Relaxed structures from a DFT study of interstitial C near the interface of SiO2 on the polar faces of 4H-SiC

They can include metastable forms and reference structures, such as a clean host or a free molecule. Learned potentials proposed many of the starting structures, and made any amorphous part.

A periodic cell (C92H8O63Si120, charge -1, net moment 1 μB), relaxed in r2SCAN:
283
Lattice="11.0972 0 0 -0.4268 11.089 0 -0.8096 0.6209 25.9901" pbc="T T T"
C 4.054 4.634 0.5
C 4.927 1.632 0.641
C 3.162 7.623 0.622
C 7.954 1.04 0.731
C 0.965 5.299 0.724
C 6.151 6.862 0.696
C 8.269 9.027 0.696
C 10.844 0.11 0.756
C 1.879 2.38 0.754
C 10.008 3.049 0.778
C 7.026 3.888 0.773
C 9.177 6.065 0.808
C 0.176 8.287 0.798
C 5.297 9.814 0.777
C 2.311 10.558 0.753
Si 3.619 2.896 1.231
Si 2.747 5.851 1.17
Si 6.59 2.173 1.346
Si 5.731 5.128 1.292
Si 7.847 7.32 1.349
Si 4.87 8.084 1.33
Si 1.888 8.816 1.341
Si 7.027 10.319 1.269
Si 1.453 0.659 1.377
Si 0.599 3.577 1.381
Si 8.731 4.316 1.387
Si -0.232 6.583 1.433
Si 9.976 9.498 1.374
Si 4.027 11.041 1.359
Si 9.627 1.363 1.491
C 2.742 5.84 3.122
C 6.587 2.148 3.231
C 3.612 2.895 3.157
C 5.72 5.109 3.19
C 7.868 7.316 3.229
C 4.87 8.069 3.212
C 1.897 8.803 3.227
C 7.027 10.309 3.187
C 4.027 11.033 3.236
C 1.46 0.665 3.255
C 9.595 1.385 3.324
C 0.611 3.606 3.257
C 8.728 4.353 3.257
C -0.229 6.569 3.284
C 9.992 9.518 3.254
Si 5.301 3.384 3.843
Si 2.332 4.122 3.822
Si 4.44 6.338 3.824
Si 6.583 8.568 3.837
Si 6.163 0.426 3.861
Si 3.176 1.176 3.857
Si 0.202 1.892 3.921
Si 8.291 2.629 3.889
Si 10.438 4.841 3.893
Si 7.43 5.591 3.854
Si 1.488 7.07 3.853
Si 9.574 7.802 3.89
Si 3.598 9.304 3.866
Si 0.611 10.023 3.882
Si 8.719 10.748 3.9
C 6.161 0.413 5.749
C 5.303 3.377 5.74
C 2.333 4.122 5.731
C 7.432 5.592 5.742
C 4.444 6.34 5.724
C 1.484 7.071 5.746
C 6.58 8.563 5.732
C 3.175 1.17 5.757
C 0.192 1.894 5.793
C 8.289 2.627 5.766
C 10.435 4.846 5.769
C 9.576 7.805 5.769
C 3.597 9.3 5.757
C 0.613 10.026 5.774
C 8.716 10.751 5.778
Si 1.472 0.665 6.412
Si 9.571 1.391 6.395
Si 6.578 2.134 6.38
Si 3.602 2.89 6.393
Si 0.631 3.625 6.39
Si 8.719 4.356 6.377
Si 5.718 5.108 6.365
Si 2.752 5.841 6.387
Si -0.225 6.576 6.381
Si 7.855 7.325 6.367
Si 4.874 8.064 6.377
Si 1.899 8.795 6.401
Si 10.003 9.528 6.41
Si 7.006 10.275 6.401
Si 4.027 11.022 6.395
C 8.719 4.353 8.247
C 5.712 5.11 8.243
C 7.85 7.331 8.235
C 1.469 0.668 8.294
C 9.569 1.388 8.263
C 6.573 2.124 8.255
C 3.601 2.884 8.289
C 0.635 3.625 8.264
C 2.746 5.838 8.278
C -0.223 6.581 8.253
C 4.875 8.061 8.266
C 1.899 8.795 8.288
C 10.004 9.533 8.29
C 7.005 10.278 8.287
C 4.024 11.019 8.284
Si 6.977 3.856 8.84
Si 9.148 6.111 8.832
Si 7.866 0.917 8.927
Si 4.875 1.65 8.941
Si 1.897 2.394 8.945
Si 10.03 3.104 8.865
Si 4.017 4.609 8.933
Si 1.043 5.344 8.925
Si 6.153 6.829 8.897
Si 3.177 7.558 8.934
Si 0.191 8.3 8.927
Si 8.288 9.043 8.915
Si 5.298 9.781 8.929
Si 2.321 10.525 8.935
Si -0.67 11.265 8.929
C 10.04 3.094 10.723
C 6.962 3.848 10.684
C 9.14 6.112 10.671
C 7.869 0.923 10.835
C 1.892 2.4 10.848
C 4.012 4.612 10.838
C 1.036 5.339 10.827
C 6.153 6.826 10.788
C 3.179 7.553 10.831
C 0.186 8.292 10.816
C 8.286 9.042 10.8
C 5.298 9.781 10.826
C 2.319 10.532 10.814
C -0.676 11.275 10.816
C 4.875 1.65 10.854
Si 8.71 4.349 11.109
Si 5.747 5.092 11.401
Si -0.28 6.553 11.404
Si 7.869 7.297 11.403
Si 10.006 9.547 11.429
Si 1.455 0.664 11.478
Si 9.581 1.424 11.48
Si 6.592 2.166 11.457
Si 3.593 2.889 11.5
Si 0.596 3.622 11.482
Si 2.729 5.846 11.504
Si 4.885 8.054 11.473
Si 1.897 8.806 11.46
Si 7.01 10.274 11.45
Si 4.015 11.004 11.484
C 8.679 4.302 12.827
C 1.435 0.696 13.334
C 5.781 5.081 13.279
C -0.407 6.446 13.252
C 7.89 7.269 13.294
C 1.978 8.995 13.27
C 9.981 9.57 13.274
C 7.004 10.28 13.333
C 6.604 2.182 13.392
C 3.595 2.876 13.437
C 0.553 3.64 13.436
C 2.744 5.801 13.427
C 4.918 8.05 13.406
C 4.048 11.02 13.393
C 9.569 1.458 13.463
Si 10.129 4.758 13.846
Si 7.607 5.437 13.801
Si 8.32 2.864 13.896
Si 9.608 7.82 13.86
Si 8.714 10.774 13.935
Si 6.17 0.444 13.961
Si 3.14 1.129 13.973
Si 0.215 1.903 14.034
Si 5.328 3.41 13.976
Si 4.523 6.307 13.95
Si 6.653 8.517 13.967
Si 3.617 9.281 14.012
Si 2.299 4.097 14.061
Si 0.57 9.991 14.054
Si 1.175 6.578 14.216
C 1.216 8.305 14.373
C 8.676 4.395 15.152
H 0.7 5.833 15.41
O 9.493 7.926 15.495
O 6.063 0.455 15.58
O 2.97 1.074 15.617
O 5.462 3.64 15.618
O 4.854 6.202 15.571
O 6.956 8.565 15.607
O 8.689 10.524 15.571
O 0.451 1.854 15.716
O 2.309 4.246 15.715
O 3.442 9.062 15.653
O 0.519 10.433 15.667
Si 8.46 9.009 16.128
H 8.665 4.446 16.237
Si 1.525 0.707 16.285
Si 5.236 4.955 16.541
O 2.429 6.775 16.886
Si 3.061 8.283 17.036
Si 6.215 0.743 17.14
H 10.401 1.793 17.097
Si 2.477 5.15 17.062
O 7.436 1.785 17.329
O 3.97 4.738 17.533
O 6.367 5.271 17.654
O 8.733 8.977 17.701
O 4.885 1.453 17.755
O 4.478 8.162 17.82
O 6.052 10.39 17.849
O 1.704 0.527 17.891
O 10.007 1.522 17.942
O 2.052 9.13 17.997
O 1.545 4.649 18.297
Si 8.605 2.154 18.38
O 8.752 3.774 18.523
Si 5.555 9.049 18.62
O 8.963 6.495 18.695
Si 8.379 7.995 18.923
Si 1.485 10.351 18.908
O 6.763 8.046 19.021
Si 4.579 2.23 19.145
Si 5.924 5.038 19.242
O 3.029 2.663 19.268
O 5.543 3.476 19.412
Si 8.725 5.087 19.474
Si 1.912 3.761 19.62
O 0.07 10.032 19.629
H 4.889 5.939 19.735
O 8.157 1.457 19.776
O 4.886 9.558 19.991
O 7.26 5.229 20.146
O 0.557 3.043 20.155
O 2.52 10.634 20.154
O 4.954 1.173 20.303
O 9.033 8.607 20.26
O 9.829 4.891 20.635
Si 4.066 10.761 20.662
Si 10.092 9.704 20.788
O 2.451 4.699 20.863
Si 8.68 1.179 21.27
Si -0.489 3.617 21.265
O 9.26 10.996 21.304
O 9.556 2.483 21.702
O 1.05 6.716 21.75
O -0.238 9.034 22.055
O 7.365 0.953 22.217
Si 1.662 5.269 22.163
O 4.529 10.674 22.22
O 0.433 4.223 22.479
Si 0.185 7.652 22.747
Si 5.629 11.535 23.059
O 9.961 6.803 23.198
O 2.535 5.531 23.503
O 5.22 1.578 23.827
O 1.129 7.93 24.043
O 8.833 4.462 24.095
O 4.094 3.703 24.219
O 9.758 2.031 24.31
O 5.08 5.989 24.311
O 3.927 8.177 24.266
O 6.668 8.251 24.276
O 2.386 10.117 24.333
O 8.707 10.373 24.331
O 6.163 10.662 24.3
O -0.004 11.24 24.328
O 2.619 1.582 24.362
Si 9.588 5.882 24.467
Si 3.674 5.181 24.606
Si 4.072 2.206 24.747
Si 5.315 7.514 24.82
Si 2.433 8.561 24.764
Si 7.31 9.674 24.833
Si 1.496 11.319 24.902
Si 9.628 11.626 24.883
Si 8.794 3.123 25.042
O 7.44 2.144 25.322
O -0.097 5.669 25.281
O 8.542 6.765 25.348
H 0.987 3.011 25.649
H 6.248 4.496 25.669
H -0.654 8.861 25.693
H 4.456 10.446 25.674

A periodic cell (C92H8O63Si120, charge -1, net moment 1 μB), relaxed in r2SCAN:
283
Lattice="11.0972 0 0 -0.4268 11.089 0 -0.8096 0.6209 25.9901" pbc="T T T"
C 4.054 4.634 0.5
C 4.927 1.632 0.641
C 3.162 7.623 0.622
C 7.955 1.04 0.731
C 0.965 5.299 0.724
C 6.151 6.862 0.696
C 8.269 9.027 0.696
C 10.844 0.11 0.756
C 1.879 2.38 0.754
C 10.008 3.049 0.778
C 7.026 3.888 0.773
C 9.177 6.065 0.808
C 0.176 8.287 0.798
C 5.297 9.814 0.776
C 2.311 10.558 0.753
Si 3.619 2.896 1.231
Si 2.747 5.851 1.17
Si 6.59 2.173 1.346
Si 5.731 5.128 1.292
Si 7.847 7.32 1.349
Si 4.87 8.084 1.33
Si 1.888 8.816 1.341
Si 7.026 10.319 1.268
Si 1.453 0.659 1.377
Si 0.599 3.577 1.381
Si 8.731 4.316 1.387
Si -0.232 6.583 1.433
Si 9.976 9.498 1.374
Si 4.027 11.041 1.359
Si 9.627 1.363 1.491
C 2.742 5.84 3.122
C 6.587 2.148 3.231
C 3.612 2.895 3.157
C 5.72 5.109 3.19
C 7.868 7.316 3.229
C 4.87 8.069 3.212
C 1.897 8.803 3.227
C 7.027 10.309 3.187
C 4.027 11.033 3.236
C 1.46 0.665 3.255
C 9.595 1.385 3.324
C 0.611 3.606 3.257
C 8.728 4.353 3.257
C -0.229 6.569 3.284
C 9.992 9.518 3.254
Si 5.301 3.384 3.843
Si 2.332 4.122 3.822
Si 4.44 6.338 3.824
Si 6.583 8.568 3.837
Si 6.163 0.426 3.861
Si 3.176 1.176 3.857
Si 0.202 1.892 3.921
Si 8.291 2.629 3.889
Si 10.438 4.841 3.893
Si 7.43 5.591 3.854
Si 1.488 7.07 3.853
Si 9.574 7.802 3.89
Si 3.598 9.304 3.866
Si 0.611 10.023 3.882
Si 8.719 10.748 3.9
C 6.161 0.413 5.749
C 5.303 3.377 5.74
C 2.333 4.122 5.731
C 7.432 5.592 5.742
C 4.444 6.34 5.724
C 1.484 7.071 5.746
C 6.58 8.563 5.732
C 3.175 1.17 5.757
C 0.192 1.894 5.793
C 8.289 2.627 5.766
C 10.435 4.846 5.769
C 9.576 7.805 5.769
C 3.597 9.3 5.757
C 0.613 10.026 5.774
C 8.716 10.751 5.778
Si 1.472 0.665 6.412
Si 9.571 1.392 6.395
Si 6.578 2.134 6.38
Si 3.602 2.89 6.393
Si 0.631 3.625 6.39
Si 8.719 4.356 6.377
Si 5.718 5.108 6.365
Si 2.752 5.841 6.387
Si -0.225 6.576 6.381
Si 7.855 7.325 6.367
Si 4.874 8.064 6.377
Si 1.899 8.795 6.401
Si 10.003 9.529 6.41
Si 7.006 10.275 6.401
Si 4.027 11.022 6.395
C 8.719 4.353 8.247
C 5.712 5.11 8.243
C 7.85 7.331 8.235
C 1.469 0.668 8.294
C 9.569 1.389 8.263
C 6.573 2.124 8.255
C 3.601 2.884 8.288
C 0.635 3.625 8.264
C 2.746 5.838 8.278
C -0.223 6.581 8.253
C 4.875 8.061 8.266
C 1.899 8.796 8.288
C 10.004 9.533 8.29
C 7.005 10.278 8.287
C 4.024 11.019 8.284
Si 6.977 3.857 8.84
Si 9.148 6.111 8.832
Si 7.866 0.917 8.927
Si 4.875 1.65 8.941
Si 1.897 2.394 8.945
Si 10.03 3.104 8.865
Si 4.017 4.61 8.933
Si 1.043 5.344 8.925
Si 6.153 6.829 8.897
Si 3.177 7.558 8.934
Si 0.191 8.3 8.927
Si 8.288 9.043 8.915
Si 5.298 9.781 8.929
Si 2.321 10.525 8.935
Si -0.67 11.265 8.929
C 10.04 3.094 10.723
C 6.962 3.848 10.684
C 9.14 6.113 10.671
C 7.869 0.923 10.835
C 1.893 2.4 10.848
C 4.012 4.612 10.838
C 1.036 5.339 10.827
C 6.153 6.827 10.788
C 3.179 7.554 10.83
C 0.186 8.292 10.815
C 8.286 9.042 10.8
C 5.298 9.781 10.826
C 2.319 10.532 10.814
C -0.676 11.275 10.816
C 4.875 1.65 10.854
Si 8.71 4.349 11.109
Si 5.747 5.092 11.4
Si -0.279 6.553 11.404
Si 7.869 7.297 11.403
Si 10.006 9.547 11.429
Si 7.01 10.274 11.45
Si 1.455 0.664 11.478
Si 9.581 1.424 11.48
Si 6.592 2.166 11.457
Si 3.593 2.889 11.5
Si 0.596 3.622 11.482
Si 2.729 5.846 11.504
Si 4.885 8.054 11.473
Si 1.897 8.806 11.46
Si 4.015 11.004 11.484
C 8.679 4.302 12.827
C 1.435 0.696 13.334
C 5.781 5.081 13.279
C -0.407 6.446 13.252
C 7.89 7.269 13.294
C 1.979 8.995 13.27
C 9.981 9.57 13.274
C 7.004 10.28 13.333
C 6.604 2.182 13.392
C 3.596 2.877 13.437
C 0.552 3.64 13.436
C 2.744 5.801 13.427
C 4.918 8.05 13.406
C 4.048 11.02 13.393
C 9.569 1.458 13.463
Si 10.129 4.758 13.846
Si 7.607 5.437 13.801
Si 8.32 2.864 13.896
Si 9.608 7.82 13.86
Si 8.714 10.774 13.935
Si 6.17 0.444 13.961
Si 3.14 1.129 13.973
Si 0.215 1.903 14.034
Si 5.328 3.41 13.976
Si 4.523 6.307 13.95
Si 6.654 8.517 13.967
Si 3.617 9.281 14.012
Si 2.299 4.097 14.061
Si 0.57 9.991 14.054
Si 1.176 6.578 14.216
C 1.216 8.305 14.373
C 8.676 4.395 15.152
H 0.7 5.833 15.41
O 9.493 7.927 15.495
O 6.063 0.456 15.58
O 2.97 1.074 15.617
O 5.462 3.64 15.618
O 4.854 6.203 15.571
O 6.956 8.565 15.607
O 8.689 10.524 15.571
O 0.451 1.855 15.716
O 2.309 4.246 15.715
O 3.442 9.063 15.653
O 0.519 10.433 15.667
Si 8.46 9.009 16.128
H 8.665 4.446 16.237
Si 1.526 0.707 16.285
Si 5.236 4.955 16.541
O 2.429 6.775 16.886
Si 3.062 8.284 17.036
Si 6.215 0.743 17.14
H 10.402 1.795 17.098
Si 2.476 5.151 17.062
O 7.437 1.785 17.329
O 3.97 4.738 17.532
O 6.367 5.272 17.654
O 8.733 8.977 17.7
O 4.885 1.454 17.755
O 4.478 8.162 17.82
O 6.052 10.39 17.849
O 1.704 0.527 17.891
O 10.008 1.524 17.942
O 2.052 9.13 17.997
O 1.545 4.649 18.298
Si 8.605 2.155 18.38
O 8.751 3.775 18.523
Si 5.555 9.049 18.62
O 8.964 6.495 18.695
Si 8.379 7.995 18.923
Si 1.485 10.351 18.908
O 6.763 8.047 19.021
Si 4.579 2.23 19.145
Si 5.923 5.039 19.242
O 3.029 2.663 19.268
O 5.543 3.477 19.412
Si 8.725 5.088 19.475
Si 1.912 3.761 19.62
O 0.07 10.032 19.628
H 4.889 5.939 19.735
O 8.157 1.457 19.776
O 4.886 9.559 19.991
O 7.26 5.23 20.146
O 0.557 3.043 20.155
O 2.52 10.635 20.154
O 4.954 1.173 20.303
O 9.032 8.608 20.26
O 9.829 4.892 20.635
Si 4.066 10.762 20.662
Si 10.092 9.704 20.788
O 2.451 4.699 20.863
Si 8.68 1.179 21.27
Si -0.489 3.618 21.265
O 9.261 10.996 21.304
O 9.556 2.484 21.702
O 1.05 6.716 21.75
O -0.238 9.034 22.055
O 7.365 0.953 22.217
Si 1.662 5.269 22.163
O 4.529 10.674 22.22
O 0.433 4.223 22.479
Si 0.185 7.652 22.747
Si 5.629 11.535 23.059
O 9.961 6.803 23.198
O 2.535 5.531 23.503
O 5.22 1.579 23.827
O 1.129 7.93 24.043
O 8.833 4.462 24.095
O 4.094 3.703 24.219
O 9.758 2.031 24.31
O 5.08 5.989 24.311
O 3.927 8.177 24.266
O 6.668 8.251 24.276
O 2.386 10.117 24.333
O 8.707 10.373 24.33
O 6.163 10.662 24.3
O -0.004 11.24 24.328
O 2.619 1.582 24.362
Si 9.588 5.882 24.466
Si 3.674 5.181 24.606
Si 4.072 2.206 24.747
Si 5.315 7.514 24.82
Si 2.433 8.561 24.764
Si 7.311 9.674 24.833
Si 1.496 11.319 24.902
Si 9.628 11.626 24.883
Si 8.795 3.123 25.041
O 7.44 2.144 25.321
O -0.097 5.669 25.281
O 8.542 6.765 25.348
H 0.987 3.011 25.649
H 6.248 4.496 25.668
H -0.654 8.861 25.693
H 4.456 10.446 25.674

A periodic cell (C92H8O63Si120, charge -1, net moment 1 μB), relaxed in r2SCAN:
283
Lattice="11.0972 0 0 -0.4268 11.089 0 -0.8096 0.6209 25.9901" pbc="T T T"
C 4.062 4.644 0.487
C 4.931 1.644 0.638
C 3.172 7.635 0.611
C 7.964 1.049 0.722
C 1.887 2.392 0.746
C 0.975 5.31 0.714
C 6.16 6.872 0.683
C 8.279 9.035 0.69
C 2.32 10.57 0.745
C 10.853 0.119 0.753
C 10.016 3.061 0.773
C 7.036 3.899 0.759
C 9.187 6.076 0.8
C 0.187 8.298 0.787
C 5.304 9.826 0.771
Si 3.627 2.909 1.224
Si 2.757 5.863 1.158
Si 6.599 2.185 1.334
Si 5.741 5.139 1.278
Si 7.857 7.33 1.34
Si 4.88 8.095 1.319
Si 1.899 8.828 1.331
Si 7.036 10.33 1.259
Si 1.462 0.671 1.369
Si 0.608 3.588 1.373
Si 8.741 4.328 1.377
Si -0.221 6.595 1.422
Si 9.987 9.507 1.367
Si 4.035 11.052 1.353
Si 9.636 1.374 1.483
C 3.625 2.912 3.148
C 2.756 5.856 3.109
C 1.475 0.68 3.246
C 6.601 2.164 3.218
C 0.625 3.621 3.247
C 8.742 4.37 3.246
C 5.734 5.124 3.176
C 7.882 7.331 3.219
C 4.884 8.084 3.2
C 1.912 8.818 3.217
C 10.007 9.532 3.245
C 7.041 10.324 3.176
C 4.04 11.049 3.227
C 9.61 1.4 3.314
C -0.214 6.585 3.273
Si 6.178 0.442 3.849
Si 3.192 1.192 3.847
Si 5.317 3.401 3.829
Si 2.346 4.14 3.81
Si 7.444 5.607 3.843
Si 4.455 6.353 3.811
Si 1.504 7.085 3.842
Si 6.598 8.583 3.825
Si 0.218 1.908 3.911
Si 8.307 2.646 3.876
Si 10.453 4.857 3.881
Si 9.589 7.816 3.88
Si 3.613 9.319 3.855
Si 0.627 10.039 3.872
Si 8.734 10.763 3.887
C 6.181 0.433 5.737
C 3.195 1.19 5.745
C 5.323 3.398 5.725
C 2.351 4.144 5.716
C 7.451 5.612 5.731
C 4.462 6.358 5.711
C 1.504 7.09 5.734
C 6.599 8.581 5.72
C 3.617 9.319 5.745
C 0.213 1.913 5.781
C 8.312 2.648 5.75
C 10.455 4.866 5.756
C 9.594 7.823 5.758
C 0.633 10.046 5.763
C 8.736 10.77 5.763
Si 1.495 0.685 6.401
Si 9.592 1.411 6.379
Si 6.601 2.157 6.361
Si 3.621 2.913 6.374
Si 0.652 3.645 6.376
Si 8.74 4.378 6.362
Si 5.738 5.129 6.353
Si 2.772 5.861 6.378
Si -0.205 6.596 6.367
Si 7.873 7.345 6.357
Si 4.893 8.081 6.363
Si 1.919 8.815 6.387
Si 10.023 9.548 6.395
Si 7.027 10.294 6.385
Si 4.048 11.042 6.385
C 9.594 1.411 8.246
C 6.604 2.155 8.23
C 0.66 3.647 8.25
C 8.748 4.381 8.232
C 5.737 5.136 8.232
C -0.198 6.604 8.238
C 7.872 7.355 8.228
C 4.895 8.08 8.25
C 1.497 0.69 8.286
C 3.623 2.914 8.261
C 2.771 5.863 8.273
C 1.921 8.817 8.272
C 10.028 9.556 8.273
C 7.031 10.299 8.267
C 4.051 11.043 8.275
Si 10.054 3.127 8.846
Si 7.009 3.886 8.825
Si 9.174 6.139 8.82
Si 7.887 0.938 8.902
Si 4.904 1.692 8.91
Si 1.929 2.421 8.928
Si 4.045 4.63 8.92
Si 1.065 5.366 8.912
Si 6.173 6.856 8.892
Si 3.2 7.587 8.923
Si 0.214 8.324 8.907
Si 8.314 9.069 8.902
Si 5.328 9.796 8.911
Si 2.346 10.541 8.926
Si -0.645 11.287 8.912
C 10.064 3.117 10.702
C 7.007 3.889 10.668
C 9.172 6.151 10.661
C 7.892 0.944 10.803
C 4.914 1.713 10.795
C 1.93 2.431 10.831
C 4.049 4.633 10.824
C 1.059 5.361 10.817
C 6.172 6.86 10.789
C 3.202 7.584 10.828
C 0.212 8.319 10.792
C 8.32 9.071 10.793
C 5.331 9.791 10.796
C 2.348 10.539 10.815
C -0.644 11.298 10.798
Si 8.75 4.386 11.094
Si 1.503 0.701 11.44
Si 9.598 1.443 11.444
Si 6.628 2.203 11.42
Si 5.783 5.119 11.394
Si -0.251 6.585 11.394
Si 7.89 7.329 11.391
Si 10.04 9.57 11.413
Si 7.032 10.297 11.431
Si 4.07 11.07 11.415
Si 3.626 2.916 11.524
Si 0.619 3.635 11.464
Si 2.771 5.86 11.468
Si 4.896 8.089 11.492
Si 1.917 8.81 11.458
C 8.761 4.383 12.815
C 4.178 11.345 13.185
C 1.488 0.712 13.284
C 6.69 2.262 13.341
C 5.834 5.096 13.276
C -0.309 6.539 13.285
C 7.902 7.307 13.287
C 1.838 8.731 13.328
C 10.053 9.587 13.287
C 7.045 10.295 13.318
C 9.581 1.472 13.405
C 0.568 3.637 13.415
C 2.768 5.868 13.37
C 3.592 2.983 13.482
C 4.907 8.034 13.451
Si 10.206 4.814 13.848
Si 7.65 5.468 13.797
Si 9.603 7.844 13.846
Si 6.261 0.539 13.886
Si 8.384 2.924 13.856
Si 4.551 6.268 13.944
Si 1.371 7.029 13.92
Si 0.682 10.082 13.924
Si 8.749 10.792 13.928
Si 0.207 1.879 13.998
Si 5.364 3.424 13.953
Si 6.647 8.555 13.975
Si 3.171 1.191 14.077
Si 2.257 4.2 14.051
Si 3.445 8.927 14.288
C 3.548 10.659 14.344
C 8.736 4.433 15.14
H 1.172 7.006 15.369
O 6.15 0.521 15.515
O 9.544 7.96 15.483
O 5.561 3.579 15.596
O 4.735 6.071 15.582
O 6.988 8.579 15.61
O 0.772 10.293 15.567
O 8.741 10.532 15.567
O 2.732 1.53 15.687
O 0.229 1.62 15.67
O 1.956 4.473 15.666
O 3.136 8.331 15.769
Si 8.491 9.022 16.129
H 8.717 4.461 16.226
Si 1.483 0.672 16.256
Si 5.15 4.825 16.537
Si 6.181 0.707 17.099
H 10.297 1.639 17.064
Si 2.34 4.933 17.164
Si 2.935 7.993 17.317
O 7.415 1.711 17.375
O 3.852 4.413 17.422
O 2.283 6.522 17.442
O 4.851 1.426 17.713
O 6.223 5.234 17.677
O 8.759 8.96 17.702
O 5.925 10.318 17.781
O 1.223 11.498 17.852
O 9.99 1.497 17.977
O 4.42 8.046 17.953
O 1.971 9.008 18.131
O 1.436 4.248 18.319
Si 8.581 2.118 18.404
O 8.692 3.746 18.5
Si 5.522 8.993 18.638
O 8.952 6.466 18.711
Si 8.384 7.976 18.922
Si 1.452 10.308 18.946
O 6.77 8.026 18.99
Si 4.578 2.141 19.146
Si 5.872 4.979 19.272
O 3.02 2.469 19.418
O 5.497 3.418 19.434
Si 8.7 5.045 19.468
Si 1.856 3.531 19.713
O 0.039 10.067 19.688
O 8.148 1.45 19.814
H 4.818 5.853 19.778
O 4.915 9.491 20.042
O 7.23 5.194 20.137
O 2.534 10.615 20.146
O 5.056 1.068 20.249
O 0.519 2.84 20.32
O 9.019 8.596 20.266
O 9.824 4.809 20.604
Si 4.079 10.708 20.668
Si 10.06 9.698 20.826
O 2.374 4.594 20.864
Si 8.637 1.157 21.312
Si -0.54 3.555 21.331
O 9.219 10.977 21.356
O 1.047 6.688 21.738
O 9.461 2.475 21.79
O -0.249 9.018 22.071
O 7.316 0.916 22.231
Si 1.625 5.228 22.161
O 4.481 10.654 22.242
O 0.372 4.224 22.52
Si 0.196 7.633 22.742
Si 5.59 11.505 23.076
O 9.967 6.793 23.189
O 2.527 5.497 23.483
O 5.202 1.56 23.842
O 1.152 7.917 24.026
O 8.828 4.469 24.092
O 4.119 3.707 24.215
O 9.785 2.049 24.326
O 5.074 6.001 24.291
O 3.939 8.196 24.255
O 6.684 8.248 24.266
O 2.382 10.126 24.322
O 8.697 10.397 24.323
O 6.138 10.642 24.316
O -0.004 11.236 24.324
O 2.608 1.599 24.361
Si 9.594 5.882 24.462
Si 3.675 5.183 24.589
Si 4.064 2.214 24.75
Si 5.322 7.522 24.806
Si 2.443 8.57 24.752
Si 7.314 9.676 24.83
Si 1.495 11.328 24.895
Si 9.633 11.635 24.883
Si 8.802 3.132 25.039
O 7.451 2.147 25.311
O -0.088 5.672 25.273
O 8.557 6.777 25.341
H 0.996 3.024 25.641
H 6.26 4.507 25.655
H -0.643 8.873 25.682
H 4.461 10.459 25.669
